Relaxed structures from a DFT study of B on C's site at the 30° Shockley partial in C (Fd-3m)

They can include metastable forms and reference structures, such as a clean host or a free molecule. Learned potentials proposed many of the starting structures, and made any amorphous part.

The defect in the dipole's cell (BC575, net moment 0.9 μB), relaxed in r2SCAN:
576
Lattice="13.4648 -12.3769 0.6472 12.7765 12.3769 -0.4994 0 0 10.0687" pbc="T T T"
C 7.857 5.915 -0.176
C 10.812 3.853 -0.058
C 16.62 4.382 -0.078
C 12.255 5.91 -0.055
C 16.61 5.914 -0.088
C 9.328 6.43 -0.11
C 13.71 6.421 -0.051
C 18.055 6.431 -0.13
C 9.34 7.985 -0.093
C 9.402 1.783 -0.024
C 13.775 1.8 0.01
C 10.848 2.31 -0.018
C 15.211 2.32 -0.014
C 15.18 3.86 -0.046
C 12.266 4.368 -0.046
C 13.718 7.962 -0.035
C 10.817 8.487 -0.042
C 15.169 8.47 -0.045
C 10.861 10.032 0.011
C 15.192 10.01 -0.008
C 12.331 10.545 0.034
C 8.116 -0.292 0.133
C 12.398 -0.261 0.085
C 9.508 0.237 0.076
C 8.142 -1.854 0.206
C 18.382 -4.359 0.307
C 6.736 -3.942 0.311
C 6.734 -2.455 0.302
C 5.279 -4.429 0.373
C 19.855 -3.829 0.375
C 19.847 -2.248 0.358
C 3.85 -1.86 0.467
C 21.377 -1.77 0.601
C 3.884 -0.282 0.56
C 2.503 0.25 0.624
C 2.628 1.815 0.744
C 25.879 -0.263 0.764
C 24.46 0.267 0.8
C 4.129 2.317 0.805
C 21.505 -0.217 0.869
C 4.161 3.864 0.865
C 21.669 2.388 0.993
C 21.683 3.912 1.008
C 5.643 4.358 0.978
C 7.121 6.445 1.045
C 20.231 1.904 1.113
C 8.607 3.842 1.139
C 18.788 4.411 1.108
C 18.782 5.931 1.105
C 6.025 -0.437 1.201
C 7.182 1.745 1.155
C 15.949 1.811 1.246
C 8.638 2.294 1.188
C 17.376 2.342 1.2
C 13.002 3.855 1.223
C 17.351 3.879 1.168
C 10.069 4.365 1.179
C 14.449 4.37 1.213
C 10.061 5.914 1.167
C 14.437 5.909 1.203
C 11.525 6.425 1.199
C 15.884 6.422 1.183
C 11.537 7.97 1.217
C 15.888 7.955 1.193
C 13 8.48 1.234
C 14.578 -0.256 1.332
C 18.892 -0.207 1.312
C 11.658 0.251 1.333
C 16.009 0.267 1.304
C 11.593 1.795 1.266
C 13.036 2.313 1.257
C 13.036 10.024 1.278
C 14.492 10.537 1.279
C 11.75 -10.541 1.386
C 13.206 -10.028 1.388
C 13.24 -8.484 1.431
C 14.702 -7.974 1.448
C 13.235 -3.859 1.442
C 13.2 -2.317 1.409
C 10.288 -1.816 1.418
C 14.641 -1.8 1.401
C 10.227 -0.272 1.36
C 7.346 0.202 1.352
C 10.351 -7.959 1.471
C 10.354 -6.426 1.481
C 14.714 -6.429 1.466
C 11.802 -5.913 1.461
C 16.178 -5.919 1.498
C 11.789 -4.375 1.452
C 16.169 -4.37 1.487
C 8.886 -3.883 1.496
C 17.632 -3.849 1.526
C 8.861 -2.345 1.464
C 17.6 -2.3 1.478
C 6.008 -1.909 1.55
C 19.057 -1.752 1.512
C 20.214 0.431 1.461
C 19.118 -6.451 1.62
C 7.456 -5.936 1.559
C 7.45 -4.416 1.555
C 20.595 -4.363 1.684
C 4.557 -3.917 1.656
C 4.572 -2.393 1.671
C 22.078 -3.868 1.798
C 4.737 0.213 1.794
C 22.111 -2.32 1.858
C 23.613 -1.821 1.921
C 1.783 -0.271 1.864
C 0.364 0.259 1.901
C 23.738 -0.255 2.04
C 22.356 0.276 2.103
C 4.864 1.765 2.06
C 22.39 1.855 2.197
C 6.385 2.247 2.304
C 6.384 3.824 2.287
C 20.96 4.424 2.291
C 7.856 5.92 2.341
C 19.505 2.449 2.361
C 19.503 3.937 2.353
C 7.858 4.354 2.357
C 16.623 4.382 2.439
C 16.611 5.914 2.429
C 9.327 6.432 2.408
C 18.057 6.431 2.387
C 9.339 7.986 2.427
C 18.122 0.288 2.53
C 9.393 1.781 2.496
C 13.778 1.801 2.526
C 18.096 1.85 2.457
C 10.845 2.308 2.501
C 15.214 2.32 2.503
C 10.811 3.852 2.46
C 15.182 3.86 2.47
C 12.266 4.367 2.472
C 12.255 5.91 2.462
C 13.711 6.422 2.466
C 13.72 7.963 2.481
C 10.814 8.488 2.477
C 15.174 8.473 2.472
C 10.852 10.033 2.528
C 15.206 10.015 2.507
C 13.912 -10.55 2.633
C 12.405 -0.26 2.6
C 16.73 -0.242 2.587
C 9.468 0.239 2.607
C 13.837 0.257 2.58
C 12.325 10.546 2.553
C 11.048 -10.015 2.672
C 15.385 -10.036 2.656
C 11.071 -8.475 2.709
C 15.424 -8.492 2.707
C 12.521 -7.966 2.7
C 12.529 -6.426 2.715
C 13.983 -5.914 2.72
C 9.618 -4.387 2.742
C 13.972 -4.372 2.711
C 11.057 -3.865 2.711
C 15.426 -3.857 2.723
C 11.025 -2.325 2.678
C 15.389 -2.314 2.683
C 8.119 -1.836 2.728
C 12.46 -1.805 2.655
C 16.835 -1.788 2.689
C 8.024 -0.301 2.661
C 16.899 -7.988 2.756
C 8.184 -6.437 2.794
C 16.912 -6.436 2.775
C 9.629 -5.918 2.752
C 18.383 -5.924 2.842
C 18.382 -4.36 2.825
C 6.716 -3.899 2.833
C 6.701 -2.354 2.824
C 5.277 -4.42 2.891
C 19.858 -3.832 2.893
C 19.861 -2.263 2.871
C 3.885 -1.859 2.982
C 21.397 -1.78 3.109
C 3.989 -0.301 3.064
C 2.55 0.246 3.124
C 20.27 0.428 3.173
C 25.867 -0.263 3.292
C 21.582 -0.224 3.321
C 24.447 0.267 3.329
C 2.64 1.811 3.255
C 4.134 2.309 3.317
C 4.164 3.861 3.379
C 20.256 1.901 3.538
C 21.678 2.394 3.491
C 21.687 3.915 3.52
C 5.645 4.357 3.494
C 18.788 4.412 3.636
C 18.782 5.931 3.629
C 7.121 6.446 3.563
C 7.16 1.738 3.682
C 8.631 2.288 3.706
C 17.375 2.343 3.721
C 8.603 3.839 3.656
C 13.003 3.855 3.739
C 17.35 3.879 3.69
C 10.068 4.363 3.695
C 14.449 4.37 3.729
C 10.061 5.913 3.684
C 14.437 5.908 3.72
C 11.525 6.424 3.715
C 15.883 6.421 3.701
C 11.538 7.969 3.734
C 15.887 7.952 3.712
C 13.001 8.479 3.75
C 18.968 -0.205 3.76
C 11.662 0.252 3.842
C 16.002 0.266 3.83
C 11.595 1.796 3.781
C 15.947 1.811 3.768
C 13.037 2.313 3.773
C 13.038 10.023 3.791
C 14.496 10.537 3.791
C 11.746 -10.542 3.907
C 13.204 -10.027 3.907
C 13.239 -8.484 3.949
C 13.199 -2.317 3.925
C 10.289 -1.816 3.93
C 14.64 -1.8 3.918
C 10.234 -0.27 3.868
C 14.574 -0.256 3.856
C 7.27 0.201 3.936
C 10.353 -7.958 3.987
C 14.702 -7.973 3.966
C 10.355 -6.426 3.998
C 14.714 -6.428 3.984
C 11.802 -5.913 3.979
C 16.178 -5.917 4.015
C 11.789 -4.374 3.969
C 16.171 -4.368 4.004
C 8.887 -3.883 4.007
C 13.235 -3.859 3.96
C 17.636 -3.845 4.043
C 8.863 -2.345 3.976
C 17.607 -2.293 3.992
C 19.08 -1.743 4.011
C 19.119 -6.451 4.137
C 7.457 -5.937 4.069
C 7.451 -4.417 4.063
C 20.594 -4.361 4.207
C 4.553 -3.92 4.178
C 4.562 -2.4 4.208
C 5.983 -1.906 4.16
C 22.075 -3.865 4.321
C 22.106 -2.312 4.384
C 23.602 -1.816 4.444
C 1.794 -0.272 4.37
C 4.657 0.219 4.377
C 0.374 0.258 4.407
C 5.969 -0.434 4.524
C 23.691 -0.25 4.575
C 22.25 0.295 4.635
C 4.843 1.775 4.589
C 22.355 1.854 4.717
C 6.377 2.258 4.824
C 6.381 3.826 4.805
C 20.962 4.415 4.807
C 19.538 2.348 4.875
C 19.522 3.894 4.866
C 7.858 4.353 4.873
C 7.857 5.915 4.856
C 16.61 5.913 4.946
C 9.327 6.43 4.924
C 18.055 6.431 4.904
C 9.34 7.985 4.945
C 18.211 0.303 5.034
C 9.402 1.783 5.01
C 13.776 1.8 5.044
C 18.117 1.833 4.967
C 10.848 2.31 5.017
C 15.211 2.32 5.021
C 10.812 3.853 4.977
C 15.18 3.86 4.988
C 12.266 4.368 4.989
C 16.621 4.382 4.956
C 12.255 5.91 4.98
C 13.71 6.421 4.984
C 13.718 7.962 4.999
C 10.817 8.487 4.991
C 15.169 8.47 4.99
C 10.86 10.032 5.042
C 15.192 10.01 5.026
C 13.917 -10.55 5.146
C 12.398 -0.261 5.119
C 16.768 -0.243 5.09
C 9.508 0.237 5.111
C 13.831 0.256 5.099
C 12.331 10.545 5.065
C 11.035 -10.02 5.192
C 15.388 -10.037 5.171
C 11.066 -8.478 5.227
C 15.425 -8.493 5.222
C 12.519 -7.968 5.218
C 12.528 -6.427 5.233
C 13.983 -5.915 5.237
C 13.973 -4.372 5.228
C 11.056 -3.865 5.228
C 15.428 -3.856 5.24
C 11.023 -2.324 5.195
C 15.39 -2.311 5.196
C 8.142 -1.854 5.241
C 12.458 -1.805 5.173
C 16.838 -1.787 5.201
C 8.116 -0.292 5.168
C 16.9 -7.99 5.272
C 8.182 -6.436 5.311
C 16.913 -6.436 5.292
C 9.627 -5.919 5.27
C 9.615 -4.385 5.26
C 18.382 -4.359 5.344
C 6.736 -3.942 5.346
C 6.734 -2.455 5.337
C 18.383 -5.924 5.359
C 5.279 -4.429 5.407
C 19.853 -3.827 5.415
C 19.846 -2.246 5.39
C 3.85 -1.86 5.502
C 21.376 -1.771 5.641
C 3.884 -0.282 5.594
C 2.503 0.25 5.658
C 25.879 -0.263 5.797
C 24.459 0.266 5.834
C 2.628 1.815 5.778
C 4.128 2.316 5.839
C 21.503 -0.219 5.907
C 4.161 3.863 5.899
C 21.668 2.388 6.027
C 21.683 3.912 6.042
C 5.643 4.357 6.012
C 20.231 1.902 6.149
C 18.789 4.411 6.143
C 18.782 5.931 6.139
C 7.124 6.439 6.075
C 6.025 -0.437 6.236
C 7.182 1.745 6.189
C 8.638 2.294 6.221
C 17.377 2.34 6.234
C 8.607 3.843 6.173
C 17.351 3.878 6.202
C 10.069 4.365 6.213
C 14.449 4.37 6.247
C 10.061 5.914 6.202
C 14.437 5.908 6.238
C 11.525 6.425 6.233
C 15.885 6.422 6.218
C 15.888 7.955 6.228
C 18.885 -0.204 6.333
C 16.01 0.267 6.338
C 11.593 1.795 6.3
C 15.95 1.811 6.28
C 13.036 2.313 6.291
C 13.002 3.855 6.257
C 11.537 7.97 6.252
C 13 8.48 6.268
C 13.036 10.024 6.311
C 14.492 10.537 6.313
C 11.75 -10.541 6.42
C 13.206 -10.028 6.421
C 13.201 -2.317 6.442
C 14.644 -1.8 6.433
C 10.227 -0.271 6.395
C 14.579 -0.256 6.366
C 7.346 0.202 6.386
C 11.658 0.251 6.368
C 13.24 -8.484 6.465
C 10.351 -7.959 6.505
C 14.702 -7.975 6.482
C 10.354 -6.426 6.515
C 14.714 -6.429 6.501
C 11.802 -5.913 6.496
C 16.178 -5.919 6.532
C 11.789 -4.374 6.486
C 16.172 -4.369 6.521
C 8.887 -3.883 6.53
C 13.236 -3.859 6.476
C 8.861 -2.345 6.499
C 17.598 -2.293 6.502
C 10.288 -1.816 6.453
C 19.035 -1.73 6.522
C 20.212 0.428 6.498
C 7.457 -5.936 6.593
C 7.45 -4.416 6.59
C 17.635 -3.846 6.562
C 6.008 -1.909 6.584
C 19.118 -6.453 6.654
C 20.596 -4.375 6.724
C 4.557 -3.917 6.69
C 4.572 -2.393 6.706
C 22.078 -3.868 6.837
C 4.736 0.213 6.828
C 22.123 -2.316 6.901
C 1.783 -0.271 6.898
C 0.364 0.258 6.935
C 23.619 -1.822 6.95
C 23.74 -0.255 7.073
C 22.359 0.281 7.14
C 4.864 1.765 7.094
C 22.391 1.857 7.23
C 6.385 2.247 7.338
C 6.384 3.824 7.321
C 20.96 4.423 7.325
C 19.505 2.447 7.396
C 19.503 3.936 7.387
C 7.858 4.353 7.392
C 7.857 5.918 7.375
C 9.327 6.431 7.443
C 18.057 6.431 7.422
C 9.393 1.782 7.53
C 18.096 1.848 7.492
C 10.845 2.308 7.535
C 15.215 2.32 7.537
C 10.811 3.852 7.494
C 15.182 3.86 7.505
C 12.266 4.367 7.506
C 16.623 4.381 7.473
C 12.255 5.91 7.497
C 16.611 5.914 7.463
C 13.711 6.422 7.501
C 9.339 7.986 7.462
C 13.72 7.964 7.516
C 10.815 8.488 7.511
C 15.174 8.473 7.506
C 15.205 10.015 7.542
C 12.405 -0.261 7.635
C 16.731 -0.242 7.622
C 9.468 0.239 7.641
C 13.838 0.257 7.615
C 18.123 0.287 7.565
C 13.779 1.8 7.561
C 10.855 10.033 7.563
C 12.325 10.545 7.587
C 13.912 -10.551 7.667
C 11.049 -10.014 7.706
C 15.384 -10.037 7.691
C 11.071 -8.475 7.743
C 15.423 -8.493 7.742
C 12.522 -7.966 7.734
C 12.529 -6.426 7.75
C 13.973 -4.372 7.745
C 11.058 -3.865 7.745
C 11.026 -2.325 7.712
C 15.392 -2.313 7.717
C 12.461 -1.805 7.689
C 16.837 -1.787 7.723
C 8.024 -0.301 7.696
C 16.897 -7.991 7.791
C 8.184 -6.437 7.828
C 16.91 -6.44 7.809
C 9.629 -5.918 7.787
C 13.984 -5.914 7.754
C 9.618 -4.386 7.777
C 15.428 -3.857 7.757
C 8.119 -1.836 7.762
C 18.377 -5.931 7.876
C 5.277 -4.42 7.925
C 18.388 -4.371 7.861
C 6.716 -3.9 7.867
C 19.858 -3.87 7.932
C 6.701 -2.354 7.858
B 19.874 -2.257 7.896
C 3.885 -1.859 8.016
C 3.989 -0.301 8.099
C 21.432 -1.767 8.159
C 2.55 0.245 8.158
C 20.273 0.423 8.211
C 25.868 -0.263 8.326
C 2.639 1.81 8.289
C 21.597 -0.219 8.358
C 24.448 0.267 8.363
C 4.133 2.308 8.352
C 4.163 3.86 8.413
C 21.678 2.395 8.526
C 5.644 4.356 8.529
C 20.256 1.899 8.572
C 21.687 3.915 8.555
C 7.124 6.44 8.602
C 7.16 1.738 8.716
C 8.631 2.288 8.741
C 8.603 3.84 8.691
C 17.351 3.878 8.725
C 10.068 4.363 8.73
C 18.788 4.411 8.67
C 10.061 5.913 8.719
C 18.782 5.931 8.664
C 11.525 6.424 8.75
C 15.883 6.421 8.735
C 15.887 7.952 8.746
C 18.965 -0.209 8.801
C 11.595 1.796 8.815
C 15.948 1.811 8.803
C 13.037 2.313 8.807
C 17.375 2.34 8.757
C 13.003 3.855 8.774
C 14.449 4.37 8.764
C 14.437 5.908 8.754
C 11.538 7.969 8.768
C 13.001 8.479 8.784
C 13.038 10.023 8.826
C 14.495 10.537 8.826
C 11.746 -10.541 8.942
C 13.204 -10.027 8.942
C 10.234 -0.27 8.902
C 14.575 -0.256 8.891
C 11.662 0.251 8.876
C 16.003 0.266 8.865
C 13.239 -8.484 8.984
C 10.353 -7.957 9.021
C 14.702 -7.974 9
C 10.355 -6.425 9.032
C 14.714 -6.429 9.018
C 11.802 -5.912 9.013
C 16.178 -5.918 9.049
C 11.789 -4.374 9.004
C 16.173 -4.368 9.038
C 8.887 -3.883 9.041
C 13.236 -3.859 8.994
C 8.863 -2.345 9.01
C 13.2 -2.317 8.96
C 17.607 -2.289 9.036
C 10.29 -1.816 8.964
C 14.642 -1.8 8.953
C 7.27 0.201 8.971
C 7.457 -5.937 9.103
C 7.451 -4.417 9.097
C 17.638 -3.846 9.077
C 19.053 -1.736 9.082
C 19.118 -6.454 9.171
C 20.593 -4.373 9.235
C 4.552 -3.92 9.213
C 4.562 -2.4 9.242
C 5.983 -1.906 9.194
C 22.075 -3.865 9.353
C 22.121 -2.307 9.416
C 1.794 -0.272 9.404
C 4.657 0.219 9.412
C 0.374 0.258 9.441
C 23.608 -1.818 9.486
C 5.969 -0.434 9.559
C 23.694 -0.25 9.611
C 4.843 1.775 9.623
C 22.256 0.301 9.667
C 22.357 1.857 9.752
C 6.381 3.826 9.84
C 20.962 4.415 9.842
C 6.377 2.258 9.859
C 19.538 2.348 9.909
C 19.522 3.894 9.9
C 7.858 4.353 9.91
C 18.117 1.833 10.006
C 16.768 -0.244 10.127
C 13.831 0.256 10.133
C 18.211 0.3 10.073
C 13.917 -10.55 10.181
C 11.036 -10.019 10.226
C 15.388 -10.037 10.205
C 11.023 -2.324 10.23
C 15.389 -2.312 10.236
C 12.458 -1.805 10.207
C 16.835 -1.788 10.24
C 11.066 -8.477 10.262
C 15.425 -8.493 10.257
C 12.52 -7.968 10.252
C 16.9 -7.99 10.307
C 8.182 -6.436 10.345
C 12.528 -6.426 10.267
C 16.912 -6.436 10.326
C 9.627 -5.919 10.304
C 13.983 -5.915 10.271
C 9.615 -4.386 10.294
C 13.973 -4.372 10.262
C 11.056 -3.865 10.262
C 15.427 -3.857 10.274
C 18.383 -5.925 10.393
